Relaxed structures from a DFT study of interstitial H near the interface of nitrided SiO2 on the polar faces of 4H-SiC

They can include metastable forms and reference structures, such as a clean host or a free molecule. Learned potentials proposed many of the starting structures, and made any amorphous part.

A periodic cell (C83H4N13O62Si122, charge +1), relaxed in r2SCAN:
284
Lattice="11.0972 0 0 -0.4268 11.089 0 -0.4669 -0.38 26.8402" pbc="T T T"
C 7.993 0.694 0.551
C 2.037 2.055 0.708
C 3.298 7.283 0.701
C 0.219 7.943 0.691
C 10.135 2.932 0.794
C 6.346 6.51 0.759
N 5.013 1.373 0.923
C 1.222 5.054 0.863
N 8.382 8.781 0.887
N 5.413 9.559 0.867
N 2.458 10.245 0.94
N 10.552 10.966 0.895
N 7.103 3.603 0.967
N 4.201 4.281 0.968
N 9.26 5.819 1.001
Si 9.739 1.128 1.316
Si 5.035 7.848 1.292
Si 2.003 8.546 1.336
Si 10.054 9.283 1.299
Si 7.11 9.998 1.263
Si 1.585 0.319 1.364
Si 6.686 1.899 1.358
Si 3.767 2.585 1.366
Si 0.772 3.328 1.426
Si 8.784 4.132 1.433
Si 5.85 4.771 1.439
Si 2.951 5.51 1.431
Si 8.057 7.071 1.405
Si 4.147 10.753 1.367
Si -0.15 6.246 1.472
C 9.69 1.13 3.215
C 6.717 1.853 3.245
C 5.001 7.769 3.204
C 2 8.493 3.231
C 10.133 9.235 3.211
C 7.136 10.025 3.188
C 1.585 0.376 3.25
C 3.719 2.588 3.26
C 0.752 3.33 3.291
C 8.838 4.084 3.298
C 5.862 4.824 3.303
C 2.889 5.56 3.296
C -0.112 6.284 3.32
C 7.987 7.053 3.279
C 4.149 10.73 3.252
Si 8.845 10.483 3.849
Si 6.283 0.137 3.882
Si 3.294 0.867 3.894
Si 0.307 1.602 3.887
Si 8.414 2.35 3.892
Si 5.433 3.087 3.902
Si 2.46 3.826 3.915
Si 10.554 4.558 3.925
Si 7.564 5.325 3.924
Si 4.59 6.059 3.909
Si 1.598 6.783 3.911
Si 9.697 7.535 3.908
Si 6.707 8.293 3.864
Si 3.717 9.003 3.868
Si 0.729 9.735 3.876
C 6.282 0.136 5.783
C 3.296 0.872 5.788
C 0.306 1.606 5.779
C 8.418 2.35 5.785
C 5.437 3.092 5.791
C 2.453 3.833 5.799
C 10.555 4.567 5.803
C 7.563 5.323 5.804
C 4.586 6.061 5.796
C 1.594 6.789 5.801
C 9.694 7.535 5.794
C 6.701 8.281 5.773
C 3.717 9.002 5.776
C 0.733 9.735 5.774
C 8.842 10.479 5.756
Si 1.587 0.369 6.399
Si 9.695 1.109 6.394
Si 6.712 1.859 6.417
Si 3.733 2.599 6.413
Si 0.741 3.334 6.41
Si 8.839 4.083 6.408
Si 5.857 4.823 6.423
Si 2.881 5.562 6.418
Si -0.122 6.303 6.412
Si 7.984 7.048 6.419
Si 5 7.783 6.419
Si 2.014 8.512 6.423
Si 10.123 9.257 6.411
Si 7.134 9.997 6.406
Si 4.147 10.728 6.413
C 1.589 0.367 8.281
C 9.694 1.107 8.276
C 6.711 1.864 8.308
C 3.737 2.606 8.293
C 0.741 3.339 8.293
C 8.832 4.091 8.283
C 5.852 4.823 8.314
C 2.882 5.564 8.299
C -0.128 6.31 8.291
C 7.986 7.046 8.315
C 4.997 7.779 8.313
C 2.011 8.513 8.323
C 10.124 9.262 8.307
C 7.131 9.996 8.303
C 4.144 10.729 8.312
Si -0.112 -0.103 8.934
Si 7.991 0.631 8.933
Si 5.001 1.369 8.939
Si 2.038 2.082 8.889
Si 10.098 2.84 8.869
Si 7.136 3.595 8.937
Si 1.168 5.098 8.895
Si 9.273 5.808 8.935
Si 6.277 6.549 8.947
Si 8.417 8.774 8.94
Si 5.424 9.497 8.947
Si 4.148 4.33 8.951
Si 3.292 7.282 8.96
Si 0.297 8.024 8.953
Si 2.434 10.238 8.954
C 10.091 2.841 10.722
C -0.106 -0.092 10.843
C 7.992 0.638 10.835
C 4.995 1.371 10.838
C 2.047 2.074 10.754
C 7.142 3.602 10.836
C 1.169 5.112 10.761
C 9.276 5.807 10.842
C 6.278 6.55 10.848
C 8.418 8.783 10.837
C 4.15 4.334 10.866
C 3.282 7.277 10.873
C 0.284 8.023 10.867
C 5.417 9.489 10.852
C 2.426 10.234 10.87
Si 0.736 3.34 11.16
Si 9.712 1.149 11.438
Si 6.703 1.877 11.441
Si 8.87 4.07 11.441
Si 7.993 7.053 11.443
Si 1.592 0.401 11.502
Si 3.707 2.605 11.466
Si 5.869 4.827 11.484
Si 2.848 5.547 11.499
Si -0.117 6.283 11.496
Si 4.989 7.757 11.5
Si 1.987 8.503 11.495
Si 10.121 9.286 11.476
Si 7.123 10.003 11.455
Si 4.141 10.731 11.463
C 0.738 3.337 12.886
C 9.727 1.178 13.343
C 6.687 1.889 13.316
C 8.001 7.066 13.313
C 7.113 10.014 13.348
C 3.69 2.617 13.382
C 8.905 4.059 13.365
C 5.908 4.838 13.408
C 2.828 5.513 13.45
C 4.969 7.731 13.432
C 1.968 8.499 13.388
C 10.113 9.32 13.392
C 4.136 10.72 13.358
C 1.591 0.426 13.499
C -0.124 6.264 13.463
Si 6.255 0.162 13.937
Si 0.36 1.847 13.908
Si 8.41 2.369 13.925
Si 2.215 3.744 13.903
Si -0.37 4.391 13.911
Si 7.668 5.338 13.933
Si 3.685 8.995 13.942
Si 8.808 10.559 13.943
Si 3.331 0.893 14.01
Si 5.424 3.131 13.988
Si 9.678 7.594 13.967
Si 6.701 8.27 13.981
Si 4.557 5.972 14.068
Si 1.573 6.75 14.1
Si 0.712 9.76 14.076
C 0.735 3.306 15.209
H 6.717 8.266 15.464
O 3.632 0.968 15.647
O 8.386 2.2 15.574
O 7.966 5.459 15.554
O 3.485 8.978 15.571
O 8.561 10.74 15.591
N 6.301 0.403 15.692
O 4.569 5.687 15.722
N 9.503 7.796 15.688
N 5.374 3.096 15.761
N 0.717 9.467 15.836
N 1.643 6.841 15.89
Si 7.921 0.756 16.166
Si 5.057 1.457 16.283
H 0.717 3.283 16.298
Si 2.124 8.493 16.307
Si 9.007 6.328 16.435
Si 5.029 4.489 16.73
O 10.383 5.465 16.717
Si -0.636 8.805 16.716
Si 0.621 6.298 17.192
O 6.164 5.115 17.726
O 7.901 0.873 17.764
O 8.26 6.751 17.78
O 0.019 7.72 17.752
O 2.557 8.546 17.846
O 4.924 1.5 17.919
O 3.947 3.931 17.867
O 9.729 9.722 17.866
Si 6.915 6.297 18.523
O 1.182 5.696 18.618
O 5.989 7.617 18.699
O 0.424 0.629 18.807
Si 4.05 2.592 18.767
Si 7.693 0.308 19.227
O 2.6 2.039 19.166
Si 10.084 10.515 19.221
Si 2.5 8.881 19.404
O 6.143 10.263 19.36
O 2.189 10.463 19.559
Si 1.788 0.756 19.676
O 9.125 -0.004 19.827
H 6.454 2.165 19.843
Si 5.578 8.756 19.762
O 7.463 5.744 19.939
Si 0.709 6.399 20.038
O 3.995 8.739 19.991
O 7.342 1.775 20.096
O 10.161 6.234 20.131
O 1.459 7.859 20.123
O 4.895 2.749 20.175
O -0.37 9.81 20.562
Si 8.837 5.541 20.768
O 8.976 3.89 20.906
O 1.354 0.885 21.243
O 6.246 8.366 21.169
Si 7.984 2.757 21.45
O 1.203 5.658 21.395
Si 5.144 2.622 21.798
Si 0.208 10.639 21.863
O 6.588 3.376 21.958
O 7.598 10.372 22.111
O 5.473 1.089 22.188
O 8.575 6.139 22.23
O 8.685 1.747 22.452
Si 6.607 9.162 22.515
O 3.935 3.153 22.676
O 10.516 -0.058 22.826
O 1.282 9.87 22.795
Si 8.964 0.233 23.013
Si 1.284 5.791 23.003
O 5.316 9.801 23.233
O 2.335 6.929 23.447
Si 7.739 6.596 23.52
O 7.347 8.152 23.487
Si 5.285 0.219 23.556
O 1.815 4.378 23.554
O 6.412 5.681 23.663
O -0.114 6.126 23.726
O 3.717 0.22 23.831
Si 3.165 3.66 24.026
Si 2.048 10.34 24.158
O 8.563 -0.055 24.557
O 4.599 7.296 24.646
O 4.219 4.647 24.741
O 6.129 0.856 24.795
Si 5.301 5.844 24.823
O 8.64 6.513 24.831
Si 3.006 7.516 24.789
O 2.614 9.058 24.932
O 2.656 2.505 25.028
O 1.514 0.115 25.114
Si 10.135 6.034 25.108
O -0.045 2.137 25.196
O 8.296 2.321 25.314
O 9.989 4.444 25.441
Si 7.597 0.839 25.533
Si 1.432 1.636 25.678
Si 9.747 2.889 25.82
O 2.56 6.69 26.116
O -0.271 7.132 26.117
O 6.119 5.856 26.203
H 0.803 4.681 26.613

A periodic cell (C83H4N13O62Si122, charge -1), relaxed in r2SCAN:
284
Lattice="11.0972 0 0 -0.4268 11.089 0 -0.4669 -0.38 26.8402" pbc="T T T"
C 7.988 0.698 0.543
C 2.031 2.056 0.708
C 3.29 7.287 0.694
C 0.213 7.943 0.686
C 10.133 2.937 0.79
C 6.346 6.51 0.755
N 5.005 1.371 0.923
C 1.216 5.054 0.86
N 8.375 8.781 0.889
N 5.406 9.561 0.867
N 2.449 10.244 0.941
N 10.544 10.966 0.895
N 7.094 3.601 0.97
N 4.193 4.279 0.972
N 9.25 5.819 1.009
Si 9.729 1.132 1.303
Si 6.682 1.895 1.347
Si 5.03 7.847 1.278
Si 1.995 8.545 1.335
Si 10.047 9.283 1.292
Si 7.104 10.003 1.252
Si 1.577 0.321 1.353
Si 3.758 2.583 1.36
Si 0.765 3.326 1.42
Si 8.777 4.13 1.427
Si 5.842 4.771 1.433
Si 2.945 5.511 1.422
Si 8.05 7.071 1.406
Si 4.139 10.752 1.359
Si -0.159 6.245 1.463
C 1.575 0.371 3.245
C 9.681 1.127 3.209
C 6.707 1.849 3.24
C 4.992 7.765 3.196
C 1.99 8.49 3.23
C 10.123 9.231 3.208
C 7.126 10.021 3.184
C 4.139 10.725 3.247
C 3.71 2.584 3.257
C 0.743 3.326 3.288
C 8.828 4.08 3.295
C 5.853 4.821 3.3
C 2.879 5.557 3.291
C -0.122 6.28 3.315
C 7.978 7.05 3.28
Si 8.834 10.479 3.843
Si 6.273 0.132 3.876
Si 3.283 0.861 3.889
Si 0.297 1.597 3.881
Si 8.404 2.345 3.887
Si 5.423 3.081 3.897
Si 2.45 3.821 3.91
Si 10.544 4.553 3.919
Si 7.554 5.32 3.92
Si 4.58 6.055 3.903
Si 1.588 6.779 3.907
Si 9.688 7.531 3.905
Si 6.696 8.29 3.859
Si 3.707 8.998 3.863
Si 0.719 9.732 3.872
C 6.269 0.127 5.778
C 3.283 0.863 5.784
C 0.293 1.597 5.773
C 8.405 2.34 5.78
C 5.425 3.083 5.785
C 2.44 3.824 5.793
C 10.541 4.559 5.798
C 7.55 5.314 5.8
C 4.573 6.053 5.79
C 1.581 6.78 5.796
C 9.682 7.527 5.79
C 6.688 8.272 5.768
C 3.704 8.993 5.771
C 0.72 9.726 5.77
C 8.829 10.469 5.75
Si 1.573 0.36 6.397
Si 9.682 1.099 6.392
Si 6.699 1.849 6.414
Si 3.719 2.59 6.409
Si 0.728 3.325 6.406
Si 8.826 4.074 6.405
Si 5.844 4.813 6.42
Si 2.868 5.553 6.415
Si -0.136 6.294 6.41
Si 7.971 7.039 6.417
Si 4.987 7.773 6.417
Si 2 8.503 6.421
Si 10.11 9.248 6.41
Si 7.121 9.988 6.404
Si 4.133 10.718 6.41
C 1.572 0.353 8.276
C 9.679 1.091 8.27
C 6.695 1.85 8.301
C 3.721 2.592 8.286
C 0.725 3.326 8.284
C 8.817 4.077 8.276
C 5.836 4.81 8.306
C 2.865 5.551 8.292
C -0.145 6.297 8.285
C 7.97 7.033 8.308
C 4.981 7.766 8.307
C 1.994 8.5 8.318
C 10.107 9.248 8.303
C 7.116 9.982 8.297
C 4.128 10.715 8.306
Si -0.129 -0.119 8.937
Si 7.975 0.616 8.934
Si 4.985 1.354 8.938
Si 2.021 2.067 8.888
Si 10.082 2.825 8.866
Si 7.119 3.581 8.935
Si 4.132 4.315 8.95
Si 1.15 5.084 8.893
Si 9.256 5.794 8.935
Si 6.26 6.535 8.946
Si 8.4 8.76 8.942
Si 5.408 9.483 8.947
Si 3.275 7.268 8.958
Si 0.279 8.009 8.955
Si 2.418 10.224 8.955
C 2.026 2.055 10.746
C 10.072 2.82 10.711
C -0.125 -0.115 10.842
C 7.973 0.619 10.828
C 4.976 1.353 10.829
C 7.122 3.583 10.825
C 1.146 5.094 10.752
C 9.255 5.789 10.834
C 6.259 6.532 10.839
C 8.398 8.766 10.833
C 5.399 9.472 10.845
C 4.13 4.316 10.855
C 3.263 7.258 10.861
C 0.262 8.004 10.862
C 2.408 10.217 10.864
Si 0.715 3.322 11.159
Si 9.694 1.129 11.441
Si 6.684 1.858 11.442
Si 8.85 4.049 11.438
Si 7.974 7.035 11.448
Si 1.573 0.381 11.509
Si 3.686 2.587 11.465
Si 5.85 4.809 11.485
Si 2.825 5.528 11.496
Si -0.14 6.264 11.505
Si 4.969 7.738 11.5
Si 1.966 8.483 11.494
Si 10.098 9.262 11.492
Si 7.103 9.985 11.463
Si 4.125 10.714 11.467
C 0.713 3.316 12.882
C 9.707 1.154 13.335
C 6.665 1.866 13.305
C 8.884 4.031 13.343
C 7.976 7.045 13.307
C 7.091 9.993 13.347
C 3.665 2.594 13.367
C 5.887 4.816 13.391
C 2.8 5.492 13.426
C 4.945 7.709 13.416
C 1.943 8.474 13.373
C 10.085 9.289 13.401
C 4.12 10.699 13.353
C 1.571 0.401 13.494
C -0.152 6.24 13.459
Si 0.338 1.825 13.905
Si 8.386 2.345 13.923
Si 2.193 3.724 13.896
Si -0.399 4.371 13.914
Si 7.653 5.315 13.933
Si 3.66 8.97 13.933
Si 6.239 0.145 13.957
Si 3.314 0.872 14.013
Si 5.401 3.109 13.988
Si 9.643 7.56 14.01
Si 6.676 8.246 13.986
Si 8.784 10.538 13.958
Si 4.529 5.944 14.061
Si 1.545 6.724 14.102
Si 0.688 9.729 14.081
C 0.712 3.285 15.203
O 7.998 5.417 15.514
H 6.682 8.242 15.465
O 3.453 8.947 15.55
O 3.619 0.943 15.636
O 8.371 2.184 15.558
O 8.537 10.736 15.589
N 6.288 0.397 15.699
N 5.345 3.074 15.729
O 4.499 5.647 15.683
N 9.459 7.753 15.718
N 0.695 9.425 15.821
N 1.612 6.805 15.875
Si 7.908 0.754 16.208
Si 5.038 1.454 16.299
H 0.697 3.262 16.291
Si 2.101 8.451 16.306
Si 8.911 6.292 16.536
Si 5.044 4.484 16.724
O 10.345 5.453 16.742
Si 10.435 8.766 16.722
Si 0.59 6.266 17.203
O 6.258 5.104 17.538
O 0.036 7.707 17.749
O 7.929 0.903 17.781
O 3.94 3.936 17.832
O 8.131 6.659 17.833
O 2.571 8.499 17.822
O 9.738 9.706 17.843
O 4.902 1.515 17.914
O 6.251 7.994 18.527
O 1.203 5.685 18.612
Si 6.631 6.316 18.677
O 0.379 0.614 18.798
Si 4.04 2.618 18.773
O 2.561 2.021 19.041
Si 10.047 10.488 19.216
Si 7.679 0.487 19.317
H 5.332 6.074 19.419
Si 2.561 8.879 19.376
O 2.174 10.45 19.478
O 6.053 10.507 19.455
Si 1.781 0.748 19.606
Si 5.656 8.923 19.676
O 9.08 -0.123 19.813
O 4.06 8.786 19.927
O 7.541 5.792 19.975
Si 0.768 6.405 20.04
O 7.518 1.863 20.145
O 1.535 7.854 20.12
O 4.713 2.834 20.221
O 10.241 6.277 20.168
O -0.354 9.8 20.554
Si 8.886 5.581 20.771
O 9.058 3.955 20.992
O 6.293 8.473 21.105
O 1.396 0.879 21.193
Si 8.011 2.786 21.39
O 1.284 5.655 21.395
Si 5.203 2.656 21.743
Si 0.22 10.66 21.827
O 6.617 3.417 21.962
O 5.492 1.106 22.15
O 8.661 6.227 22.244
O 7.599 10.467 22.164
O 8.713 1.858 22.534
Si 6.62 9.224 22.467
O 10.543 0.001 22.796
O 4.038 3.136 22.754
O 1.288 9.899 22.79
Si 8.996 0.337 23.008
Si 1.345 5.787 22.994
O 5.308 9.815 23.21
Si 5.302 0.247 23.502
Si 7.77 6.664 23.483
O 2.389 6.936 23.451
O 7.339 8.208 23.462
O 1.879 4.384 23.567
O 6.446 5.74 23.668
O -0.048 6.124 23.739
O 3.737 0.247 23.837
Si 3.235 3.669 24.037
Si 2.065 10.369 24.136
O 8.649 0.016 24.581
O 4.622 7.329 24.729
O 6.15 0.852 24.773
O 4.248 4.687 24.788
Si 5.342 5.875 24.825
O 8.668 6.585 24.814
Si 3.025 7.542 24.794
O 2.613 9.081 24.928
O 1.533 0.143 25.109
O 2.682 2.543 25.072
Si 10.147 6.061 25.078
O -0.035 2.176 25.204
O 8.271 2.37 25.352
Si 7.609 0.862 25.503
O 9.974 4.478 25.453
Si 1.446 1.663 25.665
Si 9.74 2.917 25.807
O 2.535 6.717 26.117
O -0.26 7.138 26.122
O 6.168 5.861 26.212
H 0.791 4.681 26.61

A periodic cell (C83H4N13O62Si122, charge -1), relaxed in r2SCAN:
284
Lattice="11.0972 0 0 -0.4268 11.089 0 -0.4669 -0.38 26.8402" pbc="T T T"
C 7.983 0.689 0.554
C 2.024 2.045 0.723
C 6.343 6.496 0.744
C 3.283 7.274 0.694
C 0.194 7.932 0.667
C 10.129 2.929 0.799
N 5.002 1.367 0.931
C 1.214 5.046 0.868
N 8.369 8.776 0.891
N 5.402 9.557 0.871
N 2.446 10.24 0.948
N 10.541 10.96 0.905
N 7.092 3.595 0.978
N 4.19 4.273 0.981
N 9.244 5.81 1.009
Si 9.726 1.127 1.31
Si 5.027 7.838 1.266
Si 1.987 8.537 1.321
Si 10.042 9.277 1.291
Si 7.1 9.999 1.255
Si 1.573 0.314 1.364
Si 6.68 1.89 1.352
Si 3.753 2.577 1.364
Si 0.761 3.321 1.426
Si 8.775 4.123 1.428
Si 5.84 4.766 1.435
Si 2.941 5.504 1.429
Si 8.044 7.063 1.399
Si 4.135 10.748 1.362
Si -0.164 6.238 1.454
C 9.68 1.126 3.218
C 6.706 1.849 3.248
C 4.991 7.763 3.194
C 1.986 8.488 3.226
C 10.121 9.231 3.211
C 7.125 10.021 3.189
C 1.574 0.37 3.256
C 3.709 2.583 3.264
C 0.742 3.326 3.296
C 8.827 4.08 3.3
C 5.852 4.82 3.305
C 2.879 5.555 3.299
C -0.124 6.28 3.313
C 7.976 7.049 3.279
C 4.138 10.725 3.253
Si 8.834 10.48 3.847
Si 6.273 0.133 3.88
Si 3.283 0.862 3.894
Si 0.296 1.598 3.888
Si 8.403 2.346 3.891
Si 5.423 3.082 3.901
Si 2.45 3.822 3.916
Si 10.543 4.555 3.921
Si 7.553 5.321 3.921
Si 4.58 6.056 3.904
Si 1.586 6.779 3.906
Si 9.686 7.531 3.903
Si 6.695 8.29 3.858
Si 3.706 8.997 3.859
Si 0.717 9.73 3.873
C 6.271 0.134 5.784
C 3.286 0.87 5.791
C 0.295 1.604 5.782
C 8.407 2.348 5.787
C 5.427 3.09 5.793
C 2.443 3.831 5.801
C 10.544 4.567 5.803
C 7.553 5.322 5.805
C 4.576 6.06 5.795
C 1.582 6.787 5.799
C 9.684 7.534 5.793
C 6.69 8.279 5.771
C 3.706 9 5.772
C 0.722 9.733 5.775
C 8.832 10.477 5.757
Si 1.576 0.368 6.401
Si 9.685 1.108 6.396
Si 6.702 1.857 6.418
Si 3.723 2.598 6.414
Si 0.731 3.333 6.411
Si 8.829 4.082 6.409
Si 5.847 4.822 6.423
Si 2.871 5.561 6.417
Si -0.133 6.302 6.412
Si 7.974 7.048 6.419
Si 4.99 7.782 6.418
Si 2.003 8.51 6.422
Si 10.113 9.255 6.412
Si 7.124 9.996 6.407
Si 4.136 10.726 6.413
C 1.579 0.368 8.283
C 9.684 1.107 8.278
C 6.701 1.865 8.31
C 3.727 2.606 8.294
C 0.73 3.34 8.293
C 8.822 4.092 8.283
C 5.843 4.824 8.313
C 2.872 5.565 8.297
C -0.138 6.312 8.29
C 7.976 7.048 8.314
C 4.987 7.78 8.312
C 2.001 8.514 8.323
C 10.114 9.263 8.308
C 7.122 9.997 8.303
C 4.135 10.729 8.312
Si -0.122 -0.102 8.94
Si 7.981 0.632 8.94
Si 4.992 1.37 8.944
Si 2.028 2.083 8.893
Si 10.088 2.842 8.873
Si 7.126 3.596 8.942
Si 1.158 5.099 8.897
Si 9.263 5.809 8.939
Si 6.267 6.55 8.95
Si 8.407 8.776 8.946
Si 4.139 4.331 8.954
Si 3.283 7.283 8.961
Si 0.286 8.025 8.957
Si 5.415 9.498 8.951
Si 2.425 10.239 8.959
C 10.08 2.845 10.723
C -0.115 -0.089 10.845
C 7.982 0.641 10.838
C 4.986 1.375 10.839
C 2.037 2.078 10.755
C 7.132 3.606 10.837
C 1.158 5.116 10.758
C 9.266 5.811 10.842
C 6.27 6.553 10.846
C 8.408 8.788 10.84
C 4.141 4.338 10.864
C 3.273 7.279 10.867
C 0.273 8.027 10.866
C 5.408 9.493 10.852
C 2.418 10.238 10.87
Si 0.725 3.345 11.165
Si 9.703 1.153 11.447
Si 1.584 0.405 11.511
Si 6.693 1.882 11.453
Si 3.698 2.61 11.473
Si 8.859 4.075 11.451
Si 5.86 4.831 11.492
Si 2.836 5.551 11.502
Si -0.127 6.287 11.505
Si 7.984 7.057 11.452
Si 4.98 7.76 11.503
Si 1.978 8.504 11.498
Si 10.111 9.29 11.489
Si 7.113 10.008 11.468
Si 4.135 10.736 11.473
C 0.725 3.344 12.889
C 9.718 1.185 13.344
C 6.677 1.897 13.32
C 7.992 7.073 13.315
C 3.682 2.625 13.38
C 8.894 4.065 13.368
C 5.9 4.846 13.406
C 2.814 5.519 13.437
C 4.96 7.736 13.422
C 1.96 8.499 13.378
C 10.104 9.328 13.397
C 7.103 10.022 13.355
C 4.133 10.727 13.361
C 1.586 0.432 13.497
C -0.136 6.269 13.46
Si 0.351 1.853 13.912
Si 8.399 2.374 13.937
Si 2.205 3.751 13.905
Si -0.382 4.4 13.923
Si 3.675 8.998 13.939
Si 6.25 0.176 13.968
Si 3.328 0.901 14.018
Si 5.415 3.143 14.008
Si 7.66 5.349 13.951
Si 9.668 7.601 13.987
Si 6.691 8.276 13.988
Si 8.796 10.569 13.964
Si 4.541 5.975 14.068
Si 1.559 6.751 14.111
Si 0.712 9.76 14.081
C 0.726 3.314 15.212
H 6.696 8.27 15.467
O 3.632 0.982 15.64
O 8.383 2.216 15.573
O 7.962 5.479 15.557
O 3.48 8.968 15.558
O 8.543 10.767 15.596
N 6.297 0.433 15.711
O 4.525 5.689 15.7
N 9.49 7.814 15.691
N 5.363 3.121 15.764
N 0.732 9.462 15.822
N 1.627 6.829 15.884
Si 7.919 0.786 16.224
Si 5.046 1.485 16.315
H 0.709 3.291 16.3
Si 2.128 8.47 16.314
Si 8.967 6.359 16.485
O 10.36 5.504 16.707
Si -0.631 8.822 16.714
Si 5.008 4.521 16.752
Si 0.603 6.303 17.225
O 6.123 5.208 17.693
O 0.036 7.748 17.737
O 7.924 0.929 17.798
O 8.167 6.855 17.762
O 2.603 8.475 17.831
O 9.769 9.759 17.831
O 4.881 1.535 17.925
O 3.916 3.954 17.851
O 1.163 5.728 18.643
Si 6.836 6.384 18.566
O 5.888 7.715 18.636
Si 3.987 2.616 18.78
O 0.261 0.712 18.866
O 2.493 2.048 18.99
H 9.184 4.863 19.093
Si 10.01 10.51 19.242
Si 7.625 0.424 19.304
O 6.043 10.374 19.284
O 2.064 10.487 19.343
Si 2.486 8.925 19.368
Si 1.708 0.792 19.593
Si 5.539 8.877 19.707
O 9 -0.222 19.811
O 7.297 5.893 20.005
O 3.958 8.889 20.001
Si 0.714 6.46 20.087
O 1.499 7.905 20.132
O 7.391 1.729 20.208
O 4.626 2.8 20.241
O 10.231 6.477 20.321
Si 8.87 5.411 20.466
O -0.364 9.842 20.567
O 8.947 3.82 21.082
O 6.229 8.468 21.095
O 1.435 0.879 21.204
Si 7.916 2.681 21.447
O 1.327 5.652 21.374
Si 5.116 2.561 21.762
Si 0.23 10.677 21.847
O 6.516 3.312 22.003
O 5.394 0.997 22.132
O 8.57 6.034 22.068
O 7.667 10.321 22.197
Si 6.63 9.129 22.489
O 8.587 1.738 22.596
O 10.559 0.029 22.819
O 3.959 3.041 22.772
O 1.292 9.898 22.8
Si 8.991 0.251 23.048
Si 1.34 5.757 22.975
Si 7.762 6.481 23.33
O 5.35 9.758 23.26
O 2.409 6.88 23.446
O 7.307 8.033 23.4
Si 5.3 0.18 23.524
O 1.841 4.345 23.564
O 6.399 5.622 23.638
O -0.042 6.118 23.721
O 3.753 0.172 23.924
Si 3.193 3.633 24.049
Si 2.054 10.32 24.173
O 8.651 -0.058 24.626
O 8.64 6.44 24.696
O 4.62 7.282 24.749
O 6.165 0.834 24.758
O 4.213 4.65 24.787
Si 5.337 5.819 24.812
Si 3.021 7.482 24.798
O 2.569 9.011 24.949
Si 10.127 6.024 25.037
O 1.523 0.098 25.144
O 2.653 2.513 25.095
O -0.052 2.117 25.217
O 8.278 2.336 25.359
Si 7.614 0.832 25.508
O 10.017 4.445 25.464
Si 1.429 1.624 25.682
Si 9.742 2.892 25.811
O 2.519 6.667 26.125
O -0.33 7.13 26.101
O 6.159 5.807 26.209
H 0.792 4.673 26.618
